Relaxed point defects in Ca2PbSnSi2O10 (P21/m)

Each is one defect in a periodic cell, named by the atoms that it adds and removes. Nearby atoms may have rearranged, and its site needn't be the most stable one. Unless it was free, the lattice is the bulk crystal's, which may come from another functional.

One O vacancy (Ca8O39Pb4Si8Sn4), relaxed in r2SCAN:
63
Lattice="7.6547 -6.8435 -0.0018 -7.6547 -6.8435 0.0018 0.0295 6.8435 -8.1753" pbc="T T T"
Ca -0.035 -6.882 -8.054
Ca -0.035 -3.383 -8.054
O -3.279 -1.779 -8.131
O 4.376 -1.642 -8.133
Ca 0.011 0.044 -8.014
Ca 0.011 3.377 -8.014
Pb 3.425 1.711 -7.388
Si -4.692 -1.736 -7.346
Si 2.963 -1.686 -7.347
O 0.742 -5.133 -6.774
Pb 2.906 -5.133 -6.733
O 0.644 1.711 -6.673
O -4.797 -3.043 -6.408
O 2.858 -3.015 -6.37
O -4.797 -0.407 -6.368
O 2.857 -0.379 -6.409
O -0.862 -7.185 -5.936
O -0.862 -3.08 -5.936
O -0.963 -0.373 -5.883
O -0.963 3.795 -5.883
O -2.843 -5.133 -5.529
Sn -0.852 -5.133 -5.451
Sn -0.945 1.711 -5.534
O -2.948 1.711 -5.383
Si -0.926 -8.522 -4.975
Si -0.926 -1.743 -4.975
Ca -4.058 -3.497 -4.325
Ca 3.648 -3.352 -4.254
Ca -4.007 -0.07 -4.252
Ca 3.597 0.075 -4.327
O -2.339 -1.805 -4.153
O 5.316 -1.617 -4.155
O 0.39 -8.538 -4.048
O -5.592 -5.133 -3.956
O 2.24 -5.133 -4.041
O 0.39 -1.727 -4.048
O -0.377 -5.133 -3.588
O -0.637 1.711 -3.4
O 2.989 -8.598 -2.892
Si 1.09 -5.133 -2.883
O 2.989 -1.667 -2.892
Si -6.644 -5.133 -2.77
O 4.89 -6.457 -2.413
O 4.89 -3.808 -2.413
O -2.834 -6.4 -2.3
O -2.834 -3.866 -2.3
Sn 1.126 -8.531 -2.216
Sn 1.126 -1.734 -2.216
Si 5.762 -5.133 -2.15
O 1.023 -10.608 -1.906
Pb -2.692 -8.482 -1.937
O 1.196 -6.451 -1.908
O 1.196 -3.814 -1.908
Pb -2.692 -1.783 -1.937
O 1.023 0.342 -1.906
O -0.716 -8.5 -1.26
Si -2.818 -5.133 -1.273
O -0.716 -1.765 -1.26
O -1.276 -11.976 -0.672
O -4.283 -5.133 -0.521
O 1.616 -8.569 -0.151
O -1.593 -5.133 -0.22
O 1.616 -1.696 -0.151
